Relaxed structures: Cmc21 Cs2S3(010) on F-43m GaAs(100)

1 cell of Cs2S3(010) on 4 of GaAs(100), with [001] along [01-1]; the film is strained by +4.2% and +0.1% in the plane and −1.8% along its normal. The learned potential PET-MAD placed the film on the substrate, for up to three pairs of terminations. DFT then relaxed up to 6 Å on each side of the interface, with the rest of the substrate held and the rest of the film rigid, and the same atoms of each slab alone.

The interface (32 As, 16 Cs, 32 Ga and 24 S atoms), relaxed in r2SCAN+rVV10:
104
Lattice="0 7.9899 0 -7.9899 0 0 0 0 56" pbc="T T F"
Ga 0.001 -0.001 6.591
Ga -3.994 3.994 6.591
As -3.998 1.708 6.686
As -0.006 2.286 6.686
As -0.003 5.703 6.686
As -4.001 6.281 6.686
Ga -5.996 1.995 8.194
Ga -2.002 1.996 8.193
Ga -5.997 5.991 8.193
Ga -2.001 5.99 8.194
As -5.991 3.991 9.64
As -2 3.992 9.641
As -5.995 7.987 9.641
As -1.996 7.986 9.64
Ga -3.995 0 11.049
Ga 0 0 11.049
Ga -3.995 3.995 11.049
Ga 0 3.995 11.049
As -3.995 1.998 12.461
As 0 1.998 12.461
As -3.995 5.992 12.461
As 0 5.992 12.461
Ga -5.992 1.998 13.874
Ga -1.998 1.998 13.874
Ga -5.992 5.992 13.874
Ga -1.998 5.992 13.874
As -5.992 0 15.286
As -1.998 0 15.286
As -5.992 3.995 15.286
As -1.998 3.995 15.286
Ga -3.995 0 16.698
Ga 0 0 16.698
Ga -3.995 3.995 16.698
Ga 0 3.995 16.698
As -3.995 1.998 18.111
As 0 1.998 18.111
As -3.995 5.992 18.111
As 0 5.992 18.111
Ga -5.992 1.998 19.523
Ga -1.998 1.998 19.523
Ga -5.992 5.992 19.523
Ga -1.998 5.992 19.523
As -5.992 0 20.936
As -1.998 0 20.936
As -5.992 3.995 20.936
As -1.998 3.995 20.936
Ga -7.989 3.984 22.33
Ga -3.988 0.001 22.361
Ga -0.003 0.003 22.352
Ga -3.999 3.993 22.359
As -0.013 5.97 23.734
As -7.986 2.009 23.752
As -3.995 1.998 23.78
As -3.987 5.992 23.787
Ga -6.017 2.061 25.204
Ga -1.971 2.079 25.192
Ga -6.042 5.936 25.173
Ga -1.955 5.884 25.216
As -1.737 0 26.622
Ga -4.031 7.86 26.634
As -5.699 4.026 26.673
As -6.322 7.984 26.684
As -2.207 3.968 26.78
Ga -7.926 3.949 27.515
Cs -4.145 2.256 29.485
S -7.388 4.01 29.77
Cs -0.504 7.631 29.906
S -0.995 3.463 31.05
S -2.447 4.916 30.976
S -4.787 7.652 31.917
S -6.502 0.752 32.414
S -3.104 0.774 32.451
Cs -5.104 3.946 32.928
Cs -0.938 6.157 33.722
Cs -0.926 2.092 34.84
Cs -4.92 7.853 35.264
S -6.604 4.754 35.953
S -3.236 4.754 35.954
S -4.919 3.611 36.403
S -0.925 7.607 37.269
S -7.231 0.76 37.718
S -2.609 0.76 37.718
Cs -0.925 3.858 38.407
Cs -4.921 6.087 38.832
Cs -4.921 2.092 40.217
Cs -0.925 7.853 40.641
S -7.231 4.754 41.331
S -2.609 4.754 41.33
S -0.924 3.611 41.779
S -4.92 7.607 42.646
S -6.604 0.76 43.095
S -3.236 0.76 43.094
Cs -4.92 3.858 43.784
Cs -0.926 6.087 44.209
Cs -0.928 2.029 45.581
Cs -4.918 7.911 45.992
S -6.625 4.74 46.744
S -3.226 4.748 46.748
S -4.925 3.6 47.193
S -0.927 7.554 48.031
S -7.242 0.723 48.468
S -2.603 0.714 48.479
Cs -0.932 3.683 49.176
Cs -4.929 6.284 49.421

The strained slab of Cmc21 Cs2S3(010) alone (16 Cs and 24 S atoms), relaxed in r2SCAN+rVV10:
40
Lattice="0 7.9899 0 -7.9899 0 0 0 0 33.6" pbc="T T F"
Cs -4.925 2.28 6.95
Cs -0.928 7.686 7.171
S -7.242 4.722 7.846
S -2.602 4.72 7.841
S -0.927 3.557 8.289
S -4.923 7.589 9.146
S -6.617 0.75 9.592
S -3.229 0.749 9.59
Cs -4.919 3.925 10.326
Cs -0.925 6.008 10.735
Cs -0.926 2.093 12.113
Cs -4.92 7.854 12.538
S -6.603 4.754 13.227
S -3.236 4.755 13.227
S -4.919 3.611 13.676
S -0.925 7.607 14.543
S -7.231 0.76 14.991
S -2.609 0.76 14.992
Cs -0.925 3.859 15.681
Cs -4.92 6.088 16.105
Cs -4.921 2.093 17.49
Cs -0.925 7.854 17.914
S -7.23 4.755 18.604
S -2.608 4.754 18.604
S -0.924 3.611 19.053
S -4.92 7.607 19.919
S -6.604 0.76 20.368
S -3.236 0.76 20.368
Cs -4.92 3.859 21.058
Cs -0.926 6.088 21.482
Cs -0.928 2.029 22.854
Cs -4.918 7.911 23.265
S -6.625 4.741 24.017
S -3.226 4.749 24.021
S -4.924 3.601 24.466
S -0.926 7.554 25.304
S -7.242 0.724 25.742
S -2.603 0.714 25.752
Cs -0.931 3.683 26.45
Cs -4.929 6.284 26.695

The interface (32 As, 16 Cs, 32 Ga and 24 S atoms), relaxed in r2SCAN+rVV10:
104
Lattice="0 7.9899 0 -7.9899 0 0 0 0 60.48" pbc="T T F"
As -3.993 1.977 7.834
As -7.988 5.972 7.834
Ga -5.493 1.994 9.619
Ga -2.501 1.994 9.626
Ga -6.496 5.989 9.626
Ga -1.498 5.989 9.619
As -5.992 3.991 10.947
As -1.999 3.994 10.945
As -5.993 7.989 10.945
As -1.997 7.986 10.947
Ga 0 0.022 12.378
Ga -3.995 4.017 12.378
Ga -0.001 3.974 12.377
Ga -3.996 7.969 12.377
As -3.995 1.998 13.793
As 0 1.998 13.793
As -3.995 5.992 13.793
As 0 5.992 13.793
Ga -5.992 1.998 15.206
Ga -1.998 1.998 15.206
Ga -5.992 5.992 15.206
Ga -1.998 5.992 15.206
As -5.992 0 16.618
As -1.998 0 16.618
As -5.992 3.995 16.618
As -1.998 3.995 16.618
Ga -3.995 0 18.03
Ga 0 0 18.03
Ga -3.995 3.995 18.03
Ga 0 3.995 18.03
As -3.995 1.998 19.443
As 0 1.998 19.443
As -3.995 5.992 19.443
As 0 5.992 19.443
Ga -5.992 1.998 20.855
Ga -1.998 1.998 20.855
Ga -5.992 5.992 20.855
Ga -1.998 5.992 20.855
As -5.992 0 22.268
As -1.998 0 22.268
As -5.992 3.995 22.268
As -1.998 3.995 22.268
Ga -3.995 0 23.68
Ga 0 0 23.68
Ga -3.995 3.995 23.68
Ga 0 3.995 23.68
As -7.977 1.999 25.118
As -3.973 1.998 25.063
As -4.017 5.994 25.107
As -0.006 5.994 25.095
Ga -5.929 2 26.5
Ga -2.021 2 26.514
Ga -6.026 5.996 26.544
Ga -2 5.998 26.505
As -1.979 4.006 27.925
As -1.984 7.989 27.93
As -5.952 0.024 27.966
As -5.946 3.979 27.964
Ga -7.977 0.694 29.166
Ga -7.973 3.333 29.174
Ga -3.934 4.556 29.261
Ga -3.944 7.447 29.265
As -0.537 2.011 31.062
As -3.772 6 31.111
Cs -7.605 6.047 32.272
Cs -5.014 2.089 32.502
S -2.182 0.389 33.649
S -2.137 3.73 33.641
S -0.996 2.043 33.72
S -4.926 6.091 34.74
S -6.066 4.383 35.127
S -6.084 7.79 35.12
Cs -1.124 6.074 35.905
Cs -3.538 2.088 36.447
Cs -7.448 2.095 37.675
Cs -5.219 6.09 38.099
S -2.12 4.405 38.789
S -2.119 7.773 38.789
S -0.977 6.089 39.238
S -4.972 2.094 40.104
S -6.115 0.41 40.553
S -6.115 3.779 40.553
Cs -1.224 2.095 41.243
Cs -3.453 6.09 41.667
Cs -7.448 6.09 43.052
Cs -5.219 2.095 43.476
S -2.12 0.41 44.166
S -2.119 3.778 44.165
S -0.977 2.094 44.615
S -4.972 6.089 45.481
S -6.115 4.405 45.93
S -6.115 7.773 45.93
Cs -1.224 6.09 46.619
Cs -3.453 2.095 47.044
Cs -7.384 2.098 48.416
Cs -5.276 6.087 48.827
S -2.114 4.395 49.583
S -2.106 7.795 49.579
S -0.966 6.094 50.028
S -4.919 2.096 50.866
S -6.079 0.422 51.304
S -6.069 3.773 51.314
Cs -1.048 2.101 52.012
Cs -3.649 6.098 52.256
